Relaxed surfaces of MgSc2SnO6 (R-3)

Miller indices refer to the conventional cell with roughly a = 5.5 Å, c = 14.5 Å. A slab's termination, or an adsorbate's site, needn't be the most stable one. Unless it was free, the lattice is the bulk crystal's, which may come from another functional.

A (2-1-16) slab (6 Mg, 36 O, 12 Sc and 6 Sn atoms), relaxed in r2SCAN:
60
Lattice="7.8345 0 0 -3.6824 8.5434 0 0 0 24.5928" pbc="T T F"
O 0.707 5.332 7.508
Sc 1.753 0.721 7.588
O -0.236 8.161 7.64
O 2.283 2.775 7.756
O -1.751 4.246 7.766
O -0.141 1.52 7.948
Sn 0.141 3.458 7.954
O -2.791 7.472 7.966
Mg 4.286 3.498 8.057
Sc -1.216 6.293 8.057
Sc 1.736 5.816 9.195
O 4.455 2.005 9.336
O 3.421 4.652 9.437
O 2.191 7.781 9.541
Mg 4.127 8.48 9.534
Sn 3.955 0.002 9.582
O 1.994 0.764 9.706
O 0.718 3.886 9.867
O -0.244 6.531 9.857
Sc 2.384 2.723 10.004
Sc 5.468 2.341 11.069
O 4.389 7.064 11.1
O 7.109 1.135 11.2
O 5.855 4.343 11.334
Mg -0.006 5.09 11.402
Sn 3.906 5.078 11.415
O 1.96 5.792 11.465
O 4.421 0.429 11.571
O 3.451 3.074 11.711
Sc 2.391 7.77 11.771
Sc -2.391 7.426 12.821
O 0.231 3.579 12.882
O -0.739 6.223 13.022
O 1.722 0.86 13.128
Sn -0.224 1.574 13.178
Mg 3.688 1.563 13.191
O 5.662 2.309 13.259
O 4.408 5.518 13.393
Sc -1.786 4.312 13.523
O 3.446 8.131 13.493
Sc 1.298 3.929 14.589
O 3.926 0.121 14.736
O 2.965 2.767 14.726
O 1.688 5.889 14.886
Sn -0.272 6.65 15.011
Mg 3.707 6.716 15.059
O -2.191 7.415 15.052
O 0.262 2 15.156
O -0.772 4.647 15.257
Sc 1.946 0.837 15.398
Sc 4.898 0.359 16.536
Mg -0.603 3.155 16.536
Sn 3.542 3.194 16.639
O 3.824 5.132 16.645
O 2.791 7.724 16.626
O 5.433 2.406 16.827
O 1.399 3.877 16.837
Sc 1.929 5.931 17.005
O 0.236 7.034 16.953
O 2.975 1.321 17.085

A (0001) slab (6 Mg, 36 O, 12 Sc and 6 Sn atoms), relaxed in r2SCAN:
60
Lattice="5.3712 0 0 0 9.3032 0 0 0 29.2605" pbc="T T F"
Mg 0.044 0.007 7.831
O 1.706 0.106 8.729
O 1.919 3.077 8.725
O 4.429 4.804 8.736
O 4.478 1.36 8.763
O 1.734 6.171 8.759
O 4.649 7.885 8.806
Sc 0.007 3.155 9.331
Sc 2.697 7.751 9.427
Sn 2.684 1.581 9.849
Sc 2.702 4.665 9.882
Sn 0.019 6.207 9.866
Sc 5.342 0.022 10.597
O 3.772 3.041 10.802
O 0.801 4.552 10.829
O 3.577 6.408 10.844
O 0.916 1.735 10.934
O 3.369 9.25 10.945
O 1.044 7.678 10.96
Mg 0.016 3.181 12.2
Mg 2.677 7.689 12.277
O 4.666 1.633 13.539
O 1.609 3.211 13.586
O 4.477 4.456 13.58
O 1.968 6.312 13.626
O 4.306 7.865 13.578
O 1.778 9.083 13.591
Sc 2.692 1.548 14.087
Sc 5.365 6.204 14.159
Sn 0 0 14.63
Sn 2.686 4.652 14.63
Sc 0.007 3.099 15.102
Sc 2.679 7.755 15.174
O 3.403 2.991 15.634
O 3.593 0.22 15.669
O 1.065 1.438 15.683
O 0.894 4.847 15.681
O 3.762 6.092 15.675
O 0.705 7.67 15.722
Mg 2.694 1.615 16.984
Mg 5.355 6.122 17.061
O 2.002 0.053 18.315
O 4.327 1.625 18.3
O 4.456 7.568 18.327
O 1.794 2.895 18.417
O 4.57 4.751 18.431
O 1.599 6.262 18.458
Sc 0.029 9.281 18.664
Sn 5.352 3.096 19.395
Sc 2.67 4.638 19.379
Sn 2.687 7.722 19.411
Sc 2.675 1.553 19.833
Sc 5.364 6.148 19.929
O 0.722 1.418 20.454
O 3.638 3.132 20.502
O 0.942 4.499 20.525
O 3.453 6.226 20.536
O 0.894 7.943 20.497
O 3.665 9.197 20.531
Mg 5.327 9.296 21.429

A (01-15) slab (5 Mg, 30 O, 10 Sc and 5 Sn atoms), relaxed in r2SCAN with the first 18 atoms held:
50
Lattice="5.3712 0 0 2.6856 9.1114 0 0 0 26.5663" pbc="T T F"
O 6.986 8.347 11.515
Sn 5.371 1.01 11.65
O 1.071 2.785 11.785
O 4.66 7.015 12.338
O 3.589 1.737 12.432
Sc 2.686 7.216 12.847
Mg 2.686 3.587 12.872
Sc 5.371 9.069 12.897
O 1.782 5.436 13.312
O 0.711 0.159 13.406
O 4.3 4.389 13.959
Sn 5.371 6.163 14.094
O 6.442 7.938 14.229
O 1.975 3.057 14.781
O 3.589 6.89 14.876
Sc 5.371 3.258 15.291
Sc 2.686 5.111 15.341
Mg 2.686 8.74 15.316
O 0.262 0.55 7.364
O 2.007 5.912 7.427
Mg 5.447 2.274 8.077
Sc 5.506 6.1 8.086
Sc 2.509 8.031 8.121
O 4.542 4.184 8.347
O 5.98 7.962 8.554
O 1.661 3.147 9.016
Sn 2.745 4.95 9.092
O 3.777 6.724 9.275
O 4.659 1.852 9.904
O 6.311 5.636 9.982
Sc 2.69 2.066 10.41
Sc 5.379 3.904 10.433
Mg 5.336 7.558 10.424
O 1.772 0.286 10.874
O 3.405 4.107 10.911
O 4.448 1.492 15.775
O 6.112 5.3 15.831
O 1.554 0.453 16.445
Sn 2.677 2.261 16.592
O 3.769 4.014 16.691
O 7.186 8.182 17.17
O 0.87 2.944 17.371
Mg 5.569 4.936 17.739
Sc 5.314 1.123 17.815
Sc 5.265 8.558 17.815
O 4.557 6.627 17.932
O 3.382 1.328 18.291
Sn 2.766 7.065 18.573
O 7.002 5.612 18.97
O 3.54 8.859 19.093

A (11-20) slab (4 Mg, 24 O, 8 Sc and 4 Sn atoms), relaxed in r2SCAN:
40
Lattice="5.7035 0 0 0.6454 7.8079 0 0 0 26.906" pbc="T T F"
O 3.97 4.369 8.61
O 0.251 1.863 8.742
O 2.306 7.294 8.778
Sc 2.181 1.321 9.356
Sn 5.57 3.67 9.471
Sc 2.641 5.495 9.567
Mg 6.182 7.746 9.627
O 0.521 5.65 10.069
O 3.818 0.585 10.352
O 1.827 3.312 10.362
O 1.129 0.622 11.126
O 4.917 3.471 11.377
O 3.461 5.811 11.4
Sc 5.569 5.42 12.049
Sn 3.529 7.803 12.048
Sc 0.752 2.343 12.133
Mg 3.143 3.893 12.288
O 2.808 1.958 12.82
O 1.266 4.302 13.034
O 5.187 7.132 13.088
O 4.336 4.58 13.818
O 2.554 7.41 13.872
O 0.367 1.946 14.086
Mg 0.032 0.011 14.618
Sc 2.422 1.561 14.773
Sn 5.994 3.909 14.858
Sc 3.954 6.292 14.857
O 3.961 0.433 15.529
O 6.062 5.901 15.506
O 2.045 3.282 15.78
O 1.347 0.592 16.544
O 5.06 3.319 16.554
O 3.299 6.062 16.837
Mg 3.342 3.966 17.279
Sc 1.179 6.217 17.339
Sn 3.308 0.234 17.435
Sc 0.993 2.583 17.55
O 1.514 4.418 18.128
O 2.923 2.041 18.164
O 5.553 7.343 18.296
